Relaxed surfaces of ZrGa3 (I4/mmm)

Miller indices refer to the conventional cell with roughly a = 3.9 Å, c = 17.4 Å. A slab's termination, or an adsorbate's site, needn't be the most stable one. Unless it was free, the lattice is the bulk crystal's, which may come from another functional.

A (114) slab (30 Ga and 10 Zr atoms), relaxed in r2SCAN:
40
Lattice="5.588 0 0 2.794 10.3673 0 0 0 24.537" pbc="T T F"
Ga 2.794 7.166 7.247
Ga 4.192 9.701 7.231
Ga 6.984 9.701 7.231
Ga 2.794 1.999 7.329
Zr 5.588 1.805 7.608
Ga 1.368 4.45 7.729
Ga 4.22 4.45 7.729
Zr 5.588 7.176 7.69
Ga 5.588 0.204 9.765
Zr 2.794 0.271 9.848
Ga 4.175 8.144 9.808
Ga 7.001 8.144 9.808
Ga 1.384 2.881 9.968
Ga 4.204 2.881 9.968
Ga 5.588 5.528 9.957
Zr 2.794 5.634 10.026
Zr 2.794 9.074 12.117
Ga 5.588 9.186 12.224
Ga 1.376 1.419 12.269
Ga 4.212 1.419 12.269
Ga 2.794 4.018 12.313
Ga 4.191 6.602 12.269
Ga 6.985 6.602 12.269
Zr 5.588 4.13 12.42
Zr 5.588 7.57 14.511
Ga 2.794 7.676 14.58
Ga 4.178 10.324 14.569
Ga 6.998 10.324 14.569
Zr 2.794 2.566 14.689
Ga 1.381 5.061 14.729
Ga 4.207 5.061 14.729
Ga 5.588 2.634 14.772
Zr 2.794 6.029 16.847
Ga 4.162 8.754 16.808
Ga 7.014 8.754 16.808
Zr 5.588 1.032 16.929
Ga 2.794 0.838 17.208
Ga 1.398 3.504 17.306
Ga 4.19 3.504 17.306
Ga 5.588 6.039 17.29

A (001) slab (12 Ga and 4 Zr atoms), relaxed in r2SCAN with the first 8 atoms held:
16
Lattice="3.9513 0 0 0 3.9513 0 0 0 30.2522" pbc="T T F"
Zr 1.976 1.976 11.722
Ga 0 0 11.807
Ga 1.976 0 14.02
Ga 0 1.976 14.02
Ga 1.976 1.976 16.232
Zr 0 0 16.317
Ga 1.976 0 18.386
Ga 0 1.976 18.386
Ga 0 0 7.343
Zr 1.976 1.976 7.725
Ga 1.976 0 9.658
Ga 0 1.976 9.658
Zr 0 0 20.394
Ga 1.976 1.976 20.644
Ga 1.976 0 22.742
Ga 0 1.976 22.742

A (116) slab (72 Ga and 24 Zr atoms), relaxed in r2SCAN:
96
Lattice="5.588 0 0 0 24.2086 0 0 0 27.0941" pbc="T T F"
Ga 1.223 11.107 7.241
Ga 4.365 11.107 7.241
Ga 0 13.478 7.913
Ga 0 1.262 8.009
Zr 2.794 1.123 8.228
Ga 1.397 3.612 8.202
Ga 4.191 3.612 8.202
Zr 2.794 13.208 8.186
Ga 1.413 15.775 8.205
Ga 4.175 15.775 8.205
Ga 2.794 6.068 8.749
Ga 2.794 18.235 8.815
Zr 0 5.92 9.052
Zr 0 18.043 9.079
Ga 1.345 8.389 9.63
Ga 4.243 8.389 9.63
Ga 2.794 22.839 9.562
Ga 2.794 10.756 9.653
Ga 1.34 20.53 9.696
Ga 4.248 20.53 9.696
Zr 0 11.166 10.12
Zr 0 23.238 10.076
Ga 1.403 1.509 10.49
Ga 4.185 1.509 10.49
Ga 1.401 13.625 10.495
Ga 4.187 13.625 10.495
Ga 0 3.896 10.85
Zr 2.794 3.968 10.947
Ga 0 16.006 10.854
Zr 2.794 16.081 10.987
Ga 1.383 6.505 11.57
Ga 4.205 6.505 11.57
Ga 1.383 18.61 11.603
Ga 4.205 18.61 11.603
Ga 0 9.127 12.095
Zr 2.794 9.203 12.138
Ga 0 21.254 12.116
Zr 2.794 21.292 12.188
Ga 1.412 11.651 12.496
Ga 4.176 11.651 12.496
Ga 1.424 23.744 12.451
Ga 4.164 23.744 12.451
Zr 0 1.97 12.885
Zr 0 14.105 12.905
Ga 2.794 2.111 13.023
Ga 2.794 14.209 13.052
Ga 1.376 4.613 13.531
Ga 4.212 4.613 13.531
Ga 1.376 16.717 13.563
Ga 4.212 16.717 13.563
Ga 2.794 7.121 14.042
Ga 2.794 19.219 14.071
Zr 0 7.225 14.189
Zr 0 19.36 14.209
Ga 1.412 9.679 14.598
Ga 4.176 9.679 14.598
Ga 1.424 21.795 14.643
Ga 4.164 21.795 14.643
Zr 2.794 0.038 14.906
Ga 0 0.076 14.978
Zr 2.794 12.127 14.956
Ga 0 12.203 14.999
Ga 1.383 2.72 15.491
Ga 4.205 2.72 15.491
Ga 1.383 14.825 15.524
Ga 4.205 14.825 15.524
Zr 2.794 5.249 16.108
Zr 2.794 17.362 16.147
Ga 0 5.324 16.24
Ga 0 17.434 16.244
Ga 1.401 7.705 16.599
Ga 4.187 7.705 16.599
Ga 1.403 19.821 16.604
Ga 4.185 19.821 16.604
Zr 0 10.163 16.974
Zr 0 22.301 17.018
Ga 1.34 0.8 17.398
Ga 4.248 0.8 17.398
Ga 2.794 10.574 17.442
Ga 1.345 12.941 17.464
Ga 4.243 12.941 17.464
Ga 2.794 22.699 17.532
Zr 0 3.287 18.015
Zr 0 15.41 18.042
Ga 2.794 3.095 18.279
Ga 2.794 15.262 18.345
Ga 1.413 5.555 18.89
Ga 4.175 5.555 18.89
Zr 2.794 8.122 18.908
Ga 1.397 17.718 18.892
Ga 4.191 17.718 18.892
Zr 2.794 20.207 18.866
Ga 0 20.068 19.085
Ga 0 7.852 19.182
Ga 1.223 10.223 19.853
Ga 4.365 10.223 19.853

A (112) slab (48 Ga and 16 Zr atoms), relaxed in r2SCAN:
64
Lattice="5.588 0 0 0 18.3371 0 0 0 25.6444" pbc="T T F"
Ga 2.794 1.941 7.95
Ga 1.415 4.417 7.945
Ga 4.173 4.417 7.945
Ga 2.794 11.263 8.02
Zr 0 11.193 8.239
Zr 0 2.003 8.3
Ga 1.394 17.89 8.511
Ga 4.194 17.89 8.511
Ga 1.409 8.798 8.568
Ga 4.179 8.798 8.568
Ga 0 6.51 9.076
Ga 0 15.526 9.202
Zr 2.794 6.428 9.48
Zr 2.794 15.622 9.561
Ga 1.392 13.01 9.914
Ga 4.196 13.01 9.914
Ga 1.378 3.616 10.436
Ga 4.21 3.616 10.436
Ga 0 1.045 10.81
Ga 0 10.325 10.799
Zr 2.794 10.275 10.848
Zr 2.794 1.095 10.876
Ga 1.388 7.902 11.407
Ga 4.2 7.902 11.407
Ga 1.388 17.075 11.437
Ga 4.2 17.075 11.437
Ga 2.794 5.437 12.123
Ga 2.794 14.589 12.104
Zr 0 5.561 12.219
Zr 0 14.741 12.197
Ga 1.399 12.117 12.621
Ga 4.189 12.117 12.621
Ga 1.399 2.815 13.023
Ga 4.189 2.815 13.023
Zr 0 0.19 13.447
Zr 0 9.37 13.425
Ga 2.794 0.342 13.54
Ga 2.794 9.494 13.522
Ga 1.388 7.029 14.237
Ga 4.2 7.029 14.237
Ga 1.388 16.194 14.208
Ga 4.2 16.194 14.208
Ga 0 4.607 14.846
Zr 2.794 4.656 14.796
Zr 2.794 13.837 14.769
Ga 0 13.886 14.835
Ga 1.378 11.315 15.209
Ga 4.21 11.315 15.209
Ga 1.392 1.921 15.73
Ga 4.196 1.921 15.73
Zr 2.794 17.646 16.084
Zr 2.794 8.503 16.165
Ga 0 17.742 16.442
Ga 0 8.421 16.568
Ga 1.409 6.133 17.076
Ga 4.179 6.133 17.076
Ga 1.394 15.378 17.133
Ga 4.194 15.378 17.133
Zr 0 12.929 17.345
Zr 0 3.738 17.406
Ga 2.794 3.668 17.625
Ga 1.415 10.514 17.7
Ga 4.173 10.514 17.7
Ga 2.794 12.99 17.695
